Relaxed crystal structures

Mo2Ir2PtB5 (Imm2), relaxed in r2SCAN:
{"group": "Imm2", "cell": {"a": 2.888, "b": 15.76, "c": 4.717}, "sites": [["Mo", "4d", 0, 0.3465, 0], ["Ir", "4d", 0, 0.0951, 0.0032], ["Pt", "2a", 0, 0, 0.502], ["B", "2b", 0, 0.5, 0.6404], ["B", "4d", 0, 0.2204, 0.8022], ["B", "4d", 0, 0.2211, 0.2004]]}

Mo2IrB2 (P4/mbm), relaxed in PBE:
{"group": "P4/mbm", "cell": {"a": 5.544, "c": 3.695}, "sites": [["Mo", "4h", 0.1687, 0.6687, 0.5], ["Ir", "2a", 0, 0, 0], ["B", "4g", 0.6158, 0.1158, 0]]}

Ru6IrB3 (P63mc), relaxed in r2SCAN:
{"group": "P6_3mc", "cell": {"a": 7.477, "c": 4.715}, "sites": [["Ir", "2b", "1/3", "2/3", 0.065], ["Ru", "6c", 0.1207, 0.8793, 0.2316], ["Ru", "6c", 0.5435, 0.4565, 0.06], ["B", "6c", 0.8107, 0.1893, 0.3228]]}

LuRh3IrB4 (P21/m), relaxed in r2SCAN:
{"group": "P2_1/m", "cell": {"a": 5.32, "b": 5.292, "c": 7.379, "beta": 90.01}, "sites": [["Lu", "2e", 0.7356, 0.25, 0.2505], ["Ir", "2e", 0.9914, 0.25, 0.8964], ["Rh", "2e", 0.4952, 0.25, 0.8911], ["Rh", "4f", 0.7595, 0.499, 0.6011], ["B", "2e", 0.094, 0.25, 0.6104], ["B", "2e", 0.4355, 0.25, 0.5922], ["B", "4f", 0.752, 0.5804, 0.8999]]}

LuRh4B4 (P42/nmc), relaxed in r2SCAN:
{"group": "P4_2/nmc", "origin": 1, "cell": {"a": 5.289, "c": 7.372}, "sites": [["Lu", "2b", 0, 0, 0.5], ["Rh", "8g", 0, 0.2486, 0.1469], ["B", "8g", 0, 0.33, 0.852]]}

Rh6IrB3 (P63mc), relaxed in r2SCAN:
{"group": "P6_3mc", "cell": {"a": 7.445, "c": 4.845}, "sites": [["Ir", "2b", "1/3", "2/3", 0.065], ["Rh", "6c", 0.123, 0.877, 0.2127], ["Rh", "6c", 0.5439, 0.4561, 0.0681], ["B", "6c", 0.8108, 0.1892, 0.3213]]}

RuRh5IrB3 (Cmc21), relaxed in r2SCAN:
{"group": "Cmc2_1", "cell": {"a": 7.416, "b": 12.94, "c": 4.836}, "sites": [["Ir", "4a", 0, 0.334, 0.065], ["Rh", "4a", 0, 0.1228, 0.212], ["Rh", "8b", 0.1878, 0.9383, 0.2166], ["Ru", "4a", 0, 0.5408, 0.0604], ["Rh", "8b", 0.8169, 0.7265, 0.069], ["B", "4a", 0, 0.8105, 0.3218], ["B", "8b", 0.2169, 0.5934, 0.3205]]}

Rh6IrB3 (Cmc21), relaxed in r2SCAN:
{"group": "Cmc2_1", "cell": {"a": 7.456, "b": 12.904, "c": 4.847}, "sites": [["Rh", "4a", 0, 0.335, 0.065], ["Ir", "4a", 0, 0.1247, 0.21], ["Rh", "8b", 0.182, 0.9413, 0.2106], ["Rh", "4a", 0, 0.5449, 0.0733], ["Rh", "8b", 0.8166, 0.73, 0.071], ["B", "4a", 0, 0.811, 0.3204], ["B", "8b", 0.2163, 0.5959, 0.3209]]}

Rh4IrB4 (P63/mmc), relaxed in r2SCAN:
{"group": "P6_3/mmc", "cell": {"a": 3.354, "c": 20.012}, "sites": [["Ir", "2c", "1/3", "2/3", 0.25], ["Rh", "4e", 0, 0, 0.1467], ["Rh", "4f", "1/3", "2/3", 0.0471], ["B", "4f", "2/3", "1/3", 0.1981], ["B", "4f", "2/3", "1/3", 0.0851]]}

MoRh5IrB3 (Cmc21), relaxed in r2SCAN:
{"group": "Cmc2_1", "cell": {"a": 7.575, "b": 13.123, "c": 4.771}, "sites": [["Mo", "4a", 0, 0.3343, 0.065], ["Rh", "4a", 0, 0.1338, 0.2079], ["Rh", "8b", 0.2005, 0.9333, 0.2113], ["Ir", "4a", 0, 0.5443, 0.0741], ["Rh", "8b", 0.816, 0.7295, 0.0693], ["B", "4a", 0, 0.8195, 0.2912], ["B", "8b", 0.2306, 0.5917, 0.2904]]}
